Relaxed structures: P6/mmm TaB2(10-11) on Pnma BeAl2O4(010)

6 cells of TaB2(10-11) on 2 of BeAl2O4(010), with [10-1-2] along [001]; the film is strained by +3.8% and +1.4% in the plane and −0.6% along its normal. The learned potential PET-MAD placed the film on the substrate, for up to three pairs of terminations. DFT then relaxed up to 6 Å on each side of the interface, with the rest of the substrate held and the rest of the film rigid, and the same atoms of each slab alone.

The interface (48 Al, 72 B, 24 Be, 96 O and 36 Ta atoms), relaxed in r2SCAN+rVV10:
276
Lattice="8.8292 0 0 0 9.3773 0 0 0 43.2" pbc="T T F"
O 3.257 8.018 7.094
O 7.672 8.018 7.094
O 0.931 1.437 7.28
O 5.346 1.437 7.28
Al 4.34 9.311 7.327
Al 8.755 9.311 7.327
O 3.102 5.615 8.445
O 7.517 5.615 8.445
Be 1.858 0.814 8.46
Be 6.273 0.814 8.46
O 0.894 4.022 8.504
O 5.309 4.022 8.504
Al 2.436 7.301 8.53
Al 6.85 7.301 8.53
O 1.136 8.678 8.547
O 5.55 8.678 8.547
O 3.402 0.886 8.585
O 7.817 0.886 8.585
Al 0.092 2.456 8.682
Al 4.506 2.456 8.682
Be 0.144 5.353 8.668
Be 4.559 5.353 8.668
Al 2.172 4.665 9.707
Al 6.587 4.665 9.707
O 1.042 6.223 9.678
O 5.456 6.223 9.678
O 1.134 1.477 9.845
O 5.549 1.477 9.845
O 3.304 3.137 9.946
O 7.719 3.137 9.946
Al 0.002 9.361 9.942
Al 4.416 9.361 9.942
O 3.301 7.865 10.023
O 7.716 7.865 10.023
O 1.258 3.849 11.218
Be 4.104 3.845 11.231
O 5.673 3.849 11.218
Be 8.518 3.845 11.231
O 3.343 5.314 11.208
O 7.758 5.314 11.208
Al 0.031 6.799 11.222
Al 4.445 6.799 11.222
O 3.275 0.636 11.274
O 7.689 0.636 11.274
Al 2.188 2.153 11.265
Al 6.603 2.153 11.265
O 0.952 8.513 11.266
Be 2.506 8.518 11.284
O 5.367 8.513 11.266
Be 6.921 8.518 11.284
O 3.34 3.157 12.524
O 7.755 3.157 12.524
O 3.282 7.845 12.524
O 7.697 7.845 12.524
Al 0 0 12.607
Al 4.415 0 12.607
Al 2.207 4.689 12.607
Al 6.622 4.689 12.607
O 1.133 1.532 12.69
O 5.547 1.532 12.69
O 1.075 6.221 12.69
O 5.489 6.221 12.69
O 3.474 0.847 13.972
O 7.889 0.847 13.972
Be 1.916 0.871 13.972
Be 6.331 0.871 13.972
Al 4.392 2.556 13.972
Al 8.807 2.556 13.972
O 1.067 4.059 13.972
O 5.481 4.059 13.972
O 3.148 5.536 13.972
O 7.562 5.536 13.972
Be 0.291 5.56 13.972
Be 4.706 5.56 13.972
Al 2.23 7.244 13.972
Al 6.644 7.244 13.972
O 1.141 8.748 13.972
O 5.555 8.748 13.972
Al 0 0 15.337
Al 4.415 0 15.337
O 1.133 1.532 15.254
O 5.547 1.532 15.254
Al 2.207 4.689 15.337
Al 6.622 4.689 15.337
O 1.075 6.221 15.254
O 5.489 6.221 15.254
O 3.34 3.157 15.421
O 7.755 3.157 15.421
O 3.282 7.845 15.421
O 7.697 7.845 15.421
O 3.274 0.629 16.702
O 7.688 0.629 16.702
Al 2.185 2.133 16.702
Al 6.6 2.133 16.702
O 1.267 3.841 16.702
Be 4.123 3.818 16.702
O 5.681 3.841 16.702
Be 8.538 3.818 16.702
O 3.348 5.318 16.702
O 7.763 5.318 16.702
Al 0.022 6.821 16.702
Al 4.437 6.821 16.702
O 0.941 8.53 16.702
Be 2.499 8.506 16.702
O 5.355 8.53 16.702
Be 6.913 8.506 16.702
O 3.34 3.157 17.984
O 7.755 3.157 17.984
O 3.282 7.845 17.984
O 7.697 7.845 17.984
Al 0 0 18.067
Al 4.415 0 18.067
Al 2.207 4.689 18.067
Al 6.622 4.689 18.067
O 1.133 1.532 18.151
O 5.547 1.532 18.151
O 1.075 6.221 18.151
O 5.489 6.221 18.151
Al 0 2.548 19.405
Al 4.394 2.539 19.419
O 5.488 4.047 19.404
O 1.073 4.056 19.422
Be 0.293 5.533 19.388
O 3.146 5.538 19.425
Be 4.698 5.531 19.387
O 7.565 5.562 19.403
Al 2.216 7.247 19.427
Al 6.62 7.262 19.43
O 3.472 0.838 19.453
Be 1.903 0.852 19.459
Be 6.309 0.855 19.452
O 7.88 0.853 19.462
O 1.136 8.761 19.46
O 5.538 8.755 19.469
O 1.063 6.197 20.645
O 5.471 6.19 20.644
O 1.114 1.593 20.738
O 5.527 1.553 20.736
Al 6.618 4.707 20.746
O 3.37 3.216 20.846
O 7.806 3.225 20.825
Al 2.21 4.681 20.8
Al 4.387 0.01 20.958
Al 8.783 0.105 20.963
O 3.236 7.775 20.97
O 7.601 7.893 20.981
Al 6.748 2.265 22.008
Al 0.029 6.878 21.955
Be 2.316 8.653 21.957
O 3.077 0.564 22.086
Al 2.411 2.188 22.06
O 5.718 3.817 22.118
O 7.694 5.423 22.054
Al 4.494 6.756 22.054
O 0.854 8.487 22.149
Be 6.737 8.737 22.09
O 7.515 0.694 22.206
O 1.317 3.832 22.248
Be 8.583 3.922 22.154
O 3.228 5.352 22.19
O 5.276 8.411 22.247
Be 4.167 3.789 22.271
O 3.69 2.737 23.308
O 7.793 3.325 23.358
Al 6.611 4.823 23.441
Al 1.99 5.118 23.544
O 5.176 5.918 23.491
O 0.663 6.296 23.504
B 2.409 0.75 25.241
B 6.883 8.549 25.226
B 6.779 2.296 25.316
B 2.33 3.919 25.259
B 2.519 7.006 25.287
Ta 4.259 2.329 25.425
B 6.934 5.435 25.401
B 6.208 0.736 25.46
Ta 4.374 5.545 25.521
Ta 8.716 0.705 25.633
B 1.765 2.297 25.646
Ta 8.691 3.801 25.62
Ta 0.006 6.968 25.552
B 1.829 8.562 25.571
Ta 4.351 8.605 25.634
B 6.188 3.865 25.728
B 6.287 7.027 25.784
B 1.835 5.463 25.902
B 5.039 0.765 27.222
B 0.648 2.3 27.236
B 5.023 3.882 27.193
B 5.085 7.015 27.249
B 0.645 8.543 27.226
B 0.645 5.435 27.265
Ta 2.563 0.761 27.605
Ta 6.95 2.301 27.644
Ta 2.55 3.9 27.561
Ta 7.022 5.437 27.626
Ta 2.598 6.998 27.633
Ta 6.983 8.553 27.609
B 0.051 0.741 27.916
B 4.445 2.317 27.879
B 0.05 3.859 27.931
B 4.483 5.443 27.905
B 0.067 7.005 27.928
B 4.47 8.582 27.926
B 7.718 0.747 29.31
B 3.296 2.312 29.291
B 7.707 3.87 29.309
B 3.297 5.434 29.303
B 7.712 7.007 29.312
B 3.302 8.57 29.313
Ta 0.787 2.314 29.642
Ta 5.191 3.873 29.636
Ta 0.774 5.443 29.65
Ta 0.8 8.569 29.644
Ta 5.2 0.743 29.65
Ta 5.19 6.994 29.654
B 2.714 0.749 29.99
B 7.128 2.312 29.99
B 2.714 3.875 29.99
B 7.128 5.438 29.99
B 2.714 7 29.99
B 7.128 8.563 29.99
B 1.554 0.75 31.365
B 5.968 2.313 31.365
B 1.554 3.876 31.365
B 5.968 5.438 31.365
B 1.554 7.001 31.365
B 5.968 8.564 31.365
Ta 7.897 0.749 31.71
Ta 3.483 2.312 31.71
Ta 7.897 3.875 31.71
Ta 3.483 5.438 31.71
Ta 7.897 7 31.71
Ta 3.483 8.563 31.71
B 5.396 0.75 32.051
B 0.981 2.312 32.051
B 5.396 3.875 32.051
B 0.981 5.438 32.051
B 5.396 7.001 32.051
B 0.981 8.564 32.051
B 4.213 0.749 33.432
B 8.628 2.312 33.432
B 4.213 3.875 33.432
B 8.628 5.438 33.432
B 4.213 7.001 33.432
B 8.628 8.564 33.432
Ta 1.725 0.75 33.749
Ta 6.139 2.313 33.749
Ta 1.725 3.876 33.749
Ta 6.139 5.438 33.749
Ta 1.725 7.001 33.749
Ta 6.139 8.564 33.749
B 8.021 0.75 34.114
B 3.606 2.312 34.114
B 8.021 3.875 34.114
B 3.606 5.438 34.114
B 8.021 7.001 34.114
B 3.606 8.564 34.114
Ta 4.364 0.75 35.733
Ta 8.779 2.313 35.733
Ta 4.364 3.876 35.733
Ta 8.779 5.439 35.733
Ta 4.364 7.002 35.733
Ta 8.779 8.565 35.733
B 6.869 0.751 35.797
B 2.454 2.314 35.797
B 6.869 3.877 35.797
B 2.454 5.439 35.797
B 6.869 7.002 35.797
B 2.454 8.565 35.797
B 1.79 0.749 36.12
B 6.204 2.312 36.12
B 1.79 3.875 36.12
B 6.204 5.438 36.12
B 1.79 7.001 36.12
B 6.204 8.563 36.12

The strained slab of P6/mmm TaB2(10-11) alone (72 B and 36 Ta atoms), relaxed in r2SCAN+rVV10:
108
Lattice="8.8292 0 0 0 9.3773 0 0 0 24" pbc="T T F"
B 2.433 0.743 6.558
B 6.847 2.306 6.558
B 2.433 3.869 6.558
B 6.847 5.431 6.558
B 2.433 6.994 6.558
B 6.847 8.557 6.558
B 6.206 0.743 6.902
B 1.792 2.305 6.901
B 6.206 3.868 6.902
B 1.792 5.431 6.902
B 6.206 6.994 6.901
B 1.792 8.557 6.902
Ta 8.721 0.743 6.969
Ta 4.306 2.306 6.969
Ta 8.721 3.868 6.969
Ta 4.306 5.432 6.969
Ta 8.721 6.994 6.969
Ta 4.306 8.557 6.969
B 5.066 0.743 8.572
B 0.651 2.306 8.572
B 5.066 3.868 8.572
B 0.651 5.431 8.572
B 5.066 6.994 8.572
B 0.651 8.557 8.572
Ta 2.55 0.743 8.946
Ta 6.965 2.305 8.946
Ta 2.551 3.868 8.946
Ta 6.965 5.431 8.946
Ta 2.551 6.994 8.946
Ta 6.965 8.557 8.946
B 0.046 0.743 9.252
B 4.46 2.306 9.252
B 0.046 3.868 9.252
B 4.46 5.431 9.252
B 0.045 6.994 9.252
B 4.46 8.557 9.252
B 7.698 0.743 10.631
B 3.283 2.305 10.631
B 7.698 3.868 10.631
B 3.283 5.431 10.631
B 7.698 6.994 10.631
B 3.283 8.557 10.631
Ta 5.183 0.743 10.975
Ta 0.768 2.305 10.975
Ta 5.183 3.868 10.975
Ta 0.767 5.431 10.975
Ta 5.183 6.994 10.975
Ta 0.768 8.557 10.975
B 2.704 0.743 11.314
B 7.118 2.305 11.314
B 2.704 3.868 11.314
B 7.118 5.431 11.314
B 2.704 6.994 11.314
B 7.118 8.557 11.314
B 1.544 0.743 12.689
B 5.958 2.306 12.689
B 1.544 3.869 12.689
B 5.958 5.432 12.689
B 1.544 6.995 12.689
B 5.958 8.558 12.689
Ta 7.887 0.743 13.035
Ta 3.473 2.305 13.035
Ta 7.887 3.868 13.035
Ta 3.473 5.431 13.035
Ta 7.887 6.994 13.035
Ta 3.473 8.557 13.035
B 5.386 0.743 13.376
B 0.971 2.306 13.376
B 5.386 3.869 13.376
B 0.971 5.432 13.376
B 5.386 6.995 13.376
B 0.971 8.557 13.376
B 4.203 0.743 14.756
B 8.618 2.306 14.756
B 4.203 3.869 14.756
B 8.618 5.431 14.756
B 4.203 6.994 14.756
B 8.618 8.557 14.756
Ta 1.715 0.743 15.074
Ta 6.129 2.306 15.074
Ta 1.715 3.869 15.074
Ta 6.129 5.432 15.074
Ta 1.715 6.995 15.074
Ta 6.129 8.558 15.074
B 8.011 0.743 15.438
B 3.596 2.306 15.438
B 8.011 3.869 15.438
B 3.596 5.432 15.438
B 8.011 6.995 15.438
B 3.596 8.557 15.438
Ta 4.354 0.744 17.057
B 6.859 0.744 17.122
B 2.444 2.307 17.122
Ta 8.768 2.307 17.057
Ta 4.354 3.869 17.057
B 6.859 3.87 17.122
B 2.444 5.433 17.122
Ta 8.768 5.432 17.057
Ta 4.354 6.995 17.057
B 6.859 6.996 17.122
B 2.444 8.559 17.122
Ta 8.768 8.558 17.057
B 1.78 0.743 17.444
B 6.194 2.305 17.444
B 1.78 3.868 17.444
B 6.194 5.431 17.444
B 1.78 6.994 17.444
B 6.194 8.557 17.444
